Relaxed structures from a DFT study of atomic H adsorbed on Si-terminated tetragonal MoSi2(112) precovered with 14.5 O per nm²

They can include metastable forms and reference structures, such as a clean host or a free molecule. Learned potentials proposed many of the starting structures, and made any amorphous part.

A slab (HMo24O18Si60), relaxed in rev-vdW-DF2 with the first 48 atoms held:
103
Lattice="12.8556 0 0 -3.222 9.6417 0 0 0 22.5" pbc="T T F"
Si 3.178 3.18 6
Si 9.606 3.18 6
Si -0.039 6.394 6
Si 6.389 6.394 6
Si 3.172 9.608 6
Si 9.6 9.608 6
Si 5.609 2.397 6.673
Si 12.036 2.397 6.673
Si 2.392 5.611 6.673
Si 8.82 5.611 6.673
Si -0.825 8.825 6.673
Si 5.603 8.825 6.673
Mo 1.581 1.583 7.321
Mo 8.009 1.583 7.321
Mo 4.793 4.797 7.321
Mo 11.22 4.797 7.321
Mo 1.576 8.011 7.321
Mo 8.004 8.011 7.321
Si 3.982 0.769 7.968
Si 10.41 0.769 7.968
Si 0.765 3.983 7.968
Si 7.193 3.983 7.968
Si 3.977 7.197 7.968
Si 10.404 7.197 7.968
Si 3.196 3.199 8.641
Si 9.624 3.199 8.641
Si -0.02 6.413 8.641
Si 6.407 6.413 8.641
Si 3.191 9.627 8.641
Si 9.619 9.627 8.641
Mo 5.597 2.385 9.289
Mo 12.024 2.385 9.289
Mo 2.38 5.599 9.289
Mo 8.808 5.599 9.289
Mo -0.836 8.813 9.289
Mo 5.591 8.813 9.289
Si 1.57 1.571 9.937
Si 7.997 1.571 9.937
Si 4.781 4.785 9.937
Si 11.209 4.785 9.937
Si 1.564 7.999 9.937
Si 7.992 7.999 9.937
Si 4 0.787 10.609
Si 10.428 0.787 10.609
Si 0.784 4.001 10.609
Si 7.212 4.001 10.609
Si 3.995 7.215 10.609
Si 10.423 7.215 10.609
Mo 3.198 3.207 11.174
Mo -0.036 6.428 11.183
Mo 6.383 6.418 11.2
Mo 3.195 9.616 11.224
Mo 9.639 9.617 11.178
Mo 9.624 3.185 11.366
Si 2.367 5.58 11.917
Si -0.756 2.322 11.972
Si 5.564 2.428 12.006
Si 8.722 5.626 12.014
Si 5.594 8.727 12.089
Si -0.827 8.832 12.163
Si 8.09 8.051 12.445
Si 8.159 1.425 12.502
Si 1.733 1.679 12.508
Si -1.559 4.903 12.522
Si 4.836 4.905 12.54
Si 1.609 8.085 12.549
Mo 0.788 4 13.081
Mo 10.369 7.222 13.119
Mo 10.58 0.666 13.164
Mo 4.07 0.809 13.195
Mo 7.112 4.029 13.242
Mo 3.876 7.167 13.226
Si 9.583 3.077 13.956
H 5.697 0.667 14.146
O 8.05 2.154 14.091
O 12.403 0.717 14.62
O 0.414 5.522 14.614
Si 2.117 5.862 14.643
Si -2.553 9.118 14.598
Si -0.291 2.423 14.741
O 8.854 4.345 14.752
Si 5.18 8.704 14.807
O 10.864 2.619 14.935
O 6.551 9.532 14.886
O 3.787 2.695 14.955
Si 9.334 5.965 15.046
Si -0.964 6.508 14.984
O 5.358 7.056 15.035
Si 2.202 3.364 15.101
Si 6.439 5.745 15.107
Si 5.409 3.359 15.181
Si 0.154 9.162 15.368
O 1.8 0.042 15.656
Si 5.893 0.599 15.7
O 7.855 6.378 15.735
O 0.002 7.577 15.801
O 4.004 9.304 15.815
O 0.888 2.659 15.935
O 2.584 4.813 15.857
O 10.726 5.819 16.003
O 6.092 2.151 16.103
O 5.568 4.727 16.112
O 1.354 9.637 16.437

A slab (HMo24O18Si60), relaxed in rev-vdW-DF2 with the first 48 atoms held:
103
Lattice="12.8556 0 0 -3.222 9.6417 0 0 0 22.5" pbc="T T F"
Si 3.178 3.18 6
Si 9.606 3.18 6
Si -0.039 6.394 6
Si 6.389 6.394 6
Si 3.172 9.608 6
Si 9.6 9.608 6
Si 5.609 2.397 6.673
Si 12.036 2.397 6.673
Si 2.392 5.611 6.673
Si 8.82 5.611 6.673
Si -0.825 8.825 6.673
Si 5.603 8.825 6.673
Mo 1.581 1.583 7.321
Mo 8.009 1.583 7.321
Mo 4.793 4.797 7.321
Mo 11.22 4.797 7.321
Mo 1.576 8.011 7.321
Mo 8.004 8.011 7.321
Si 3.982 0.769 7.968
Si 10.41 0.769 7.968
Si 0.765 3.983 7.968
Si 7.193 3.983 7.968
Si 3.977 7.197 7.968
Si 10.404 7.197 7.968
Si 3.196 3.199 8.641
Si 9.624 3.199 8.641
Si -0.02 6.413 8.641
Si 6.407 6.413 8.641
Si 3.191 9.627 8.641
Si 9.619 9.627 8.641
Mo 5.597 2.385 9.289
Mo 12.024 2.385 9.289
Mo 2.38 5.599 9.289
Mo 8.808 5.599 9.289
Mo -0.836 8.813 9.289
Mo 5.591 8.813 9.289
Si 1.57 1.571 9.937
Si 7.997 1.571 9.937
Si 4.781 4.785 9.937
Si 11.209 4.785 9.937
Si 1.564 7.999 9.937
Si 7.992 7.999 9.937
Si 4 0.787 10.609
Si 10.428 0.787 10.609
Si 0.784 4.001 10.609
Si 7.212 4.001 10.609
Si 3.995 7.215 10.609
Si 10.423 7.215 10.609
Mo 3.198 3.202 11.184
Mo -0.033 6.428 11.175
Mo 6.372 6.421 11.207
Mo 3.207 9.615 11.228
Mo 9.632 9.612 11.173
Mo 9.623 3.185 11.352
Si -0.761 2.315 11.961
Si 5.559 2.394 12.04
Si 2.38 5.56 11.953
Si 8.725 5.637 12.007
Si 5.618 8.734 12.091
Si -0.861 8.823 12.068
Si 8.168 1.425 12.487
Si 1.706 1.683 12.511
Si -1.562 4.905 12.523
Si 4.816 4.912 12.536
Si 8.101 8.049 12.463
Si 1.614 8.093 12.473
Mo 0.766 4.003 13.081
Mo 10.606 0.671 13.188
Mo 4.031 0.795 13.2
Mo 7.107 4.028 13.212
Mo 10.376 7.221 13.156
Mo 3.839 7.229 13.26
Si 9.573 3.065 13.925
O 8.048 2.155 14.06
H 0.301 8.981 14.201
Si 2.112 5.769 14.549
O 12.447 0.729 14.622
O 0.401 5.558 14.636
Si -2.528 9.12 14.627
Si -0.291 2.442 14.739
O 8.829 4.323 14.717
Si 5.363 8.652 14.688
O 3.745 2.637 14.92
O 10.844 2.568 14.9
Si 9.298 5.931 15.05
O 5.376 7.019 15.032
O 6.633 9.54 15.007
Si 2.185 3.344 15.09
Si 5.399 3.258 15.103
Si 6.425 5.671 15.098
Si -1.015 6.441 15.07
O 3.829 9.092 15.132
Si 5.707 0.499 15.185
Si 0.056 8.977 15.748
O 1.78 0.017 15.792
O 2.611 4.796 15.816
O 7.822 6.319 15.751
O 6.091 1.96 15.86
O 0.888 2.649 15.947
O 10.664 5.702 16.022
O 5.571 4.606 16.074
O -0.15 7.424 16.122
O 1.435 9.528 16.381

A slab (HMo24O18Si60), relaxed in rev-vdW-DF2 with the first 48 atoms held:
103
Lattice="12.8556 0 0 -3.222 9.6417 0 0 0 22.5" pbc="T T F"
Si 3.178 3.18 6
Si 9.606 3.18 6
Si -0.039 6.394 6
Si 6.389 6.394 6
Si 3.172 9.608 6
Si 9.6 9.608 6
Si 5.609 2.397 6.673
Si 12.036 2.397 6.673
Si 2.392 5.611 6.673
Si 8.82 5.611 6.673
Si -0.825 8.825 6.673
Si 5.603 8.825 6.673
Mo 1.581 1.583 7.321
Mo 8.009 1.583 7.321
Mo 4.793 4.797 7.321
Mo 11.22 4.797 7.321
Mo 1.576 8.011 7.321
Mo 8.004 8.011 7.321
Si 3.982 0.769 7.968
Si 10.41 0.769 7.968
Si 0.765 3.983 7.968
Si 7.193 3.983 7.968
Si 3.977 7.197 7.968
Si 10.404 7.197 7.968
Si 3.196 3.199 8.641
Si 9.624 3.199 8.641
Si -0.02 6.413 8.641
Si 6.407 6.413 8.641
Si 3.191 9.627 8.641
Si 9.619 9.627 8.641
Mo 5.597 2.385 9.289
Mo 12.024 2.385 9.289
Mo 2.38 5.599 9.289
Mo 8.808 5.599 9.289
Mo -0.836 8.813 9.289
Mo 5.591 8.813 9.289
Si 1.57 1.571 9.937
Si 7.997 1.571 9.937
Si 4.781 4.785 9.937
Si 11.209 4.785 9.937
Si 1.564 7.999 9.937
Si 7.992 7.999 9.937
Si 4 0.787 10.609
Si 10.428 0.787 10.609
Si 0.784 4.001 10.609
Si 7.212 4.001 10.609
Si 3.995 7.215 10.609
Si 10.423 7.215 10.609
Mo 3.179 3.197 11.186
Mo -0.023 6.409 11.181
Mo 6.397 6.412 11.186
Mo 3.175 9.619 11.244
Mo 9.624 9.612 11.196
Mo 9.603 3.188 11.332
Si -0.779 8.777 11.904
Si -0.784 2.352 11.973
Si 5.553 2.397 12.029
Si 2.36 5.559 12.025
Si 8.751 5.668 11.974
Si 5.62 8.707 11.992
Si 8.119 1.431 12.485
Si 1.622 1.722 12.521
Si -1.582 4.881 12.54
Si 4.837 4.917 12.495
Si 1.688 7.933 12.519
Si 8.146 8.062 12.604
Mo 10.531 0.689 13.147
Mo -2.389 7.207 13.126
Mo 0.752 4.059 13.184
Mo 7.115 4.076 13.194
Mo 3.978 7.185 13.22
Mo 4.016 0.861 13.262
Si 9.518 3.079 13.881
O 7.973 2.229 14.03
O 1.027 8.388 14.033
Si -2.062 9.472 14.03
Si 5.665 8.938 14.541
O 3.865 2.67 14.7
O 8.862 4.359 14.714
O 10.67 2.341 14.838
O 5.551 7.258 14.838
Si 2.243 3.112 14.9
O 0.284 5.498 14.908
O 2.913 6.681 14.915
Si 1.951 5.421 15.011
Si 6.428 5.809 15.003
Si 9.29 5.987 15.04
O 2.581 0.297 15.074
Si 12.185 1.476 15.07
Si 5.479 3.388 15.057
O 4.142 9.401 15.068
Si 5.934 0.642 15.191
O 0.602 2.63 15.189
Si -1.087 6.528 15.195
Si 0.491 8.799 15.559
O 7.818 6.37 15.733
O 6.095 2.122 15.929
O 5.465 4.798 15.956
O 2.405 4.269 16.114
O 10.569 5.822 16.124
O -0.261 7.559 16.251
O 1.778 9.416 16.312
H 12.042 1.033 16.488

A slab (Mo24O18Si60), relaxed in rev-vdW-DF2 with the first 48 atoms held:
102
Lattice="12.8556 0 0 -3.222 9.6417 0 0 0 22.5" pbc="T T F"
Si 3.178 3.18 6
Si 9.606 3.18 6
Si -0.039 6.394 6
Si 6.389 6.394 6
Si 3.172 9.608 6
Si 9.6 9.608 6
Si 5.609 2.397 6.673
Si 12.036 2.397 6.673
Si 2.392 5.611 6.673
Si 8.82 5.611 6.673
Si -0.825 8.825 6.673
Si 5.603 8.825 6.673
Mo 1.581 1.583 7.321
Mo 8.009 1.583 7.321
Mo 4.793 4.797 7.321
Mo 11.22 4.797 7.321
Mo 1.576 8.011 7.321
Mo 8.004 8.011 7.321
Si 3.982 0.769 7.968
Si 10.41 0.769 7.968
Si 0.765 3.983 7.968
Si 7.193 3.983 7.968
Si 3.977 7.197 7.968
Si 10.404 7.197 7.968
Si 3.196 3.199 8.641
Si 9.624 3.199 8.641
Si -0.02 6.413 8.641
Si 6.407 6.413 8.641
Si 3.191 9.627 8.641
Si 9.619 9.627 8.641
Mo 5.597 2.385 9.289
Mo 12.024 2.385 9.289
Mo 2.38 5.599 9.289
Mo 8.808 5.599 9.289
Mo -0.836 8.813 9.289
Mo 5.591 8.813 9.289
Si 1.57 1.571 9.937
Si 7.997 1.571 9.937
Si 4.781 4.785 9.937
Si 11.209 4.785 9.937
Si 1.564 7.999 9.937
Si 7.992 7.999 9.937
Si 4 0.787 10.609
Si 10.428 0.787 10.609
Si 0.784 4.001 10.609
Si 7.212 4.001 10.609
Si 3.995 7.215 10.609
Si 10.423 7.215 10.609
Mo 3.202 3.207 11.179
Mo -0.033 6.433 11.182
Mo 6.372 6.421 11.202
Mo 3.207 9.617 11.235
Mo 9.636 9.612 11.176
Mo 9.627 3.181 11.347
Si -0.756 2.313 11.957
Si 5.574 2.409 12.008
Si 2.378 5.575 11.957
Si 8.723 5.633 11.996
Si 5.617 8.732 12.089
Si -0.826 8.82 12.184
Si 8.17 1.426 12.494
Si 1.719 1.681 12.504
Si -1.559 4.898 12.515
Si 4.819 4.91 12.54
Si 8.096 8.048 12.459
Si 1.595 8.128 12.56
Mo 0.776 3.987 13.069
Mo 10.368 7.21 13.124
Mo 10.61 0.67 13.187
Mo 4.056 0.826 13.21
Mo 7.121 4.031 13.204
Mo 3.843 7.229 13.262
Si 9.589 3.076 13.926
O 8.068 2.169 14.06
O 12.447 0.713 14.601
O 0.397 5.5 14.618
Si 2.1 5.778 14.562
Si -2.504 9.118 14.589
Si -0.278 2.422 14.73
O 8.864 4.338 14.726
Si 5.386 8.651 14.676
O 10.859 2.563 14.893
O 3.764 2.655 14.913
Si -0.982 6.471 14.994
O 5.397 7.019 15.023
O 6.648 9.543 15.01
Si 2.197 3.341 15.088
Si 5.414 3.264 15.099
Si 6.451 5.675 15.099
Si 9.328 5.951 15.051
O 3.846 9.088 15.082
Si 5.714 0.485 15.194
Si 0.192 9.096 15.392
O 1.856 0.05 15.639
O 7.846 6.33 15.749
O 6.118 1.962 15.827
O 2.609 4.797 15.816
O -0.036 7.53 15.83
O 0.893 2.649 15.936
O 10.712 5.778 16.008
O 5.595 4.609 16.071
O 1.468 9.509 16.361
